Relaxed structures: Fm-3m Pd(100) on Pbcn MgTe2O5(110)

10 cells of Pd(100) on 1 of MgTe2O5(110), with [01-3] along [001]; the film is strained by +4.0% and −3.6% in the plane and +0.3% along its normal. The learned potential PET-MAD placed the film on the substrate, for up to three pairs of terminations. DFT then relaxed up to 6 Å on each side of the interface, with the rest of the substrate held and the rest of the film rigid, and the same atoms of each slab alone.

The interface (Mg16O80Pd60Te32), relaxed in r2SCAN+rVV10:
188
Lattice="5.9394 0 0 0 12.8125 0 0 0 50.4" pbc="T T F"
O 4.38 5.747 7.549
O 5.033 2.162 7.586
O 3.872 8.57 7.585
O 4.528 12.153 7.551
Mg 4.424 3.891 8.15
Mg 4.486 10.297 8.151
Te 5.604 0.608 8.388
Te 3.306 7.014 8.39
O 2.667 3.514 8.953
O 0.304 9.923 8.954
O 5.152 4.279 9.972
O 3.75 10.682 9.97
O 4.622 0.672 10.093
O 4.297 7.09 10.09
Te 0.034 5.898 10.438
Te 2.935 12.303 10.438
Te 2.901 3.342 10.77
Te 0.069 9.751 10.771
O 1.518 1.948 10.992
O 1.449 8.354 10.995
O 1.851 4.83 11.277
O 1.12 11.24 11.275
Te 0.036 2.204 12.315
O 5.618 5.855 12.272
Te 2.933 8.611 12.314
O 3.293 12.257 12.271
O 0.307 0.555 13.134
O 2.661 6.961 13.133
Mg 1.485 5.295 13.254
Mg 1.485 11.702 13.254
O 1.09 3.225 13.508
O 1.88 9.631 13.508
O 4.059 1.948 13.674
O 4.85 8.354 13.674
Mg 4.455 6.284 13.928
Mg 4.455 12.69 13.928
O 3.265 4.608 14.086
O 5.644 11.014 14.086
Te 3.004 2.942 14.855
O 0.295 5.761 14.872
Te 5.905 9.349 14.855
O 2.674 12.167 14.872
O 4.85 0.397 15.948
O 4.059 6.804 15.948
O 4.455 3.219 16.206
O 4.455 9.625 16.206
Te 5.905 1.86 16.442
Te 3.004 8.267 16.442
Te 0.035 5.653 16.703
Te 2.935 12.06 16.703
O 1.485 4.295 16.939
O 1.485 10.701 16.939
O 1.88 0.71 17.197
O 1.09 7.117 17.197
O 5.644 1.753 18.273
Te 2.935 4.572 18.29
O 3.265 8.159 18.273
Te 0.035 10.978 18.29
O 2.674 2.906 19.059
O 0.295 9.312 19.059
Mg 1.485 1.23 19.217
Mg 1.485 7.636 19.217
O 1.88 5.566 19.472
O 1.09 11.972 19.472
O 4.85 4.289 19.637
O 4.059 10.695 19.637
Mg 4.455 2.218 19.891
Mg 4.455 8.625 19.891
O 3.265 0.542 20.049
O 5.644 6.949 20.049
O 0.295 1.695 20.835
Te 5.905 5.283 20.818
O 2.674 8.102 20.835
Te 3.004 11.69 20.818
O 4.059 2.738 21.912
O 4.85 9.145 21.912
O 4.455 5.56 22.169
O 4.455 11.966 22.169
Te 3.004 4.202 22.405
Te 5.905 10.608 22.405
Te 0.035 1.588 22.667
Te 2.935 7.994 22.667
O 1.485 0.23 22.903
O 1.485 6.636 22.903
O 1.09 3.051 23.16
O 1.88 9.457 23.16
O 3.265 4.094 24.236
O 5.644 10.5 24.236
Te 2.935 0.506 24.253
Te 0.035 6.913 24.253
O 0.295 5.247 25.023
O 2.674 11.653 25.023
Mg 1.485 3.571 25.181
Mg 1.485 9.977 25.181
O 1.88 1.501 25.435
O 1.09 7.907 25.435
O 4.85 0.224 25.6
O 4.059 6.63 25.6
Mg 4.43 4.538 25.85
Mg 4.478 10.95 25.87
O 5.62 2.875 25.957
O 3.285 9.289 25.968
Te 5.924 1.242 26.779
O 2.617 4.002 26.799
Te 2.984 7.647 26.776
O 0.358 10.372 26.822
O 4.775 4.993 27.869
O 4.131 11.406 27.901
O 4.486 1.492 28.149
O 4.452 7.896 28.12
Te 5.809 6.495 28.281
Te 3.12 0.1 28.355
Te 2.827 3.917 28.64
Te 0.163 10.257 28.663
O 1.074 2.938 28.861
O 1.83 9.141 28.94
O 2.169 5.613 29.049
O 0.913 11.907 29.087
O 5.639 6.418 30.123
O 3.315 0.008 30.194
Te 5.937 2.948 30.585
Te 3.056 9.23 30.601
Mg 1.461 5.996 30.846
Mg 1.541 12.364 30.907
O 0.721 1.31 31.097
O 1.404 4.056 31.249
O 1.722 10.387 31.287
O 2.289 7.674 31.37
Pd 4.644 2.991 33.015
Pd 4.463 9.433 32.965
Pd 3.43 6.873 33.127
Pd 3.447 0.485 33.173
Pd 1.007 1.583 33.2
Pd 2.277 4.291 33.172
Pd 5.735 5.521 33.205
Pd 0.847 8.069 33.156
Pd 2.216 10.838 33.267
Pd 5.693 11.903 33.259
Pd 2.787 2.348 35.099
Pd 0.397 3.607 35.099
Pd 3.936 4.901 35.099
Pd 1.583 6.201 35.118
Pd 5.124 7.47 35.114
Pd 2.758 8.762 35.086
Pd 0.349 9.987 35.107
Pd 5.149 1.078 35.164
Pd 3.944 11.302 35.179
Pd 1.593 12.606 35.186
Pd 3.365 0.436 37.087
Pd 0.985 1.72 37.078
Pd 4.55 3.002 37.064
Pd 2.171 4.263 37.052
Pd 5.731 5.544 37.054
Pd 3.356 6.826 37.058
Pd 0.981 8.107 37.054
Pd 4.534 9.368 37.072
Pd 2.164 10.654 37.075
Pd 5.735 11.941 37.08
Pd 5.14 1.06 39.007
Pd 2.764 2.342 39.007
Pd 0.388 3.623 39.007
Pd 3.952 4.904 39.007
Pd 1.576 6.186 39.007
Pd 5.14 7.467 39.007
Pd 2.764 8.748 39.007
Pd 0.388 10.029 39.007
Pd 3.952 11.31 39.007
Pd 1.576 12.592 39.007
Pd 3.356 0.415 40.942
Pd 0.981 1.696 40.942
Pd 4.544 2.978 40.942
Pd 2.168 4.259 40.942
Pd 5.732 5.54 40.942
Pd 3.356 6.821 40.942
Pd 0.981 8.103 40.942
Pd 4.544 9.384 40.942
Pd 2.168 10.665 40.942
Pd 5.732 11.946 40.942
Pd 5.138 1.056 42.867
Pd 2.762 2.338 42.867
Pd 0.387 3.619 42.867
Pd 3.95 4.9 42.867
Pd 1.574 6.181 42.867
Pd 5.138 7.463 42.867
Pd 2.762 8.744 42.867
Pd 0.387 10.025 42.867
Pd 3.95 11.306 42.867
Pd 1.574 12.588 42.867

The strained slab of Fm-3m Pd(100) alone (Pd60), relaxed in r2SCAN+rVV10:
60
Lattice="5.9394 0 0 0 12.8125 0 0 0 23.04" pbc="T T F"
Pd 3.372 0.403 6.698
Pd 0.99 1.678 6.697
Pd 4.557 2.964 6.697
Pd 2.18 4.243 6.696
Pd 5.744 5.525 6.696
Pd 3.371 6.807 6.696
Pd 0.997 8.088 6.696
Pd 4.56 9.367 6.697
Pd 2.186 10.652 6.695
Pd 5.744 11.927 6.695
Pd 5.15 1.039 8.62
Pd 2.773 2.322 8.619
Pd 0.397 3.603 8.619
Pd 3.962 4.885 8.619
Pd 1.586 6.165 8.617
Pd 5.151 7.446 8.619
Pd 2.775 8.729 8.618
Pd 0.401 10.01 8.617
Pd 3.963 11.291 8.62
Pd 1.586 12.571 8.616
Pd 3.366 0.399 10.552
Pd 0.991 1.679 10.551
Pd 4.555 2.962 10.552
Pd 2.179 4.242 10.551
Pd 5.744 5.525 10.552
Pd 3.366 6.805 10.552
Pd 0.992 8.087 10.551
Pd 4.555 9.367 10.551
Pd 2.179 10.649 10.552
Pd 5.743 11.93 10.553
Pd 5.148 1.038 12.484
Pd 2.772 2.32 12.484
Pd 0.397 3.601 12.484
Pd 3.96 4.882 12.484
Pd 1.585 6.163 12.484
Pd 5.148 7.445 12.484
Pd 2.772 8.726 12.484
Pd 0.397 10.007 12.484
Pd 3.96 11.288 12.484
Pd 1.585 12.57 12.484
Pd 3.365 0.393 14.42
Pd 0.989 1.674 14.42
Pd 4.553 2.956 14.42
Pd 2.177 4.237 14.42
Pd 5.74 5.518 14.42
Pd 3.365 6.799 14.42
Pd 0.989 8.081 14.42
Pd 4.553 9.362 14.42
Pd 2.177 10.643 14.42
Pd 5.74 11.924 14.42
Pd 5.146 1.034 16.345
Pd 2.771 2.316 16.345
Pd 0.395 3.597 16.345
Pd 3.958 4.878 16.345
Pd 1.583 6.159 16.345
Pd 5.146 7.441 16.345
Pd 2.771 8.722 16.345
Pd 0.395 10.003 16.345
Pd 3.958 11.284 16.345
Pd 1.583 12.566 16.345
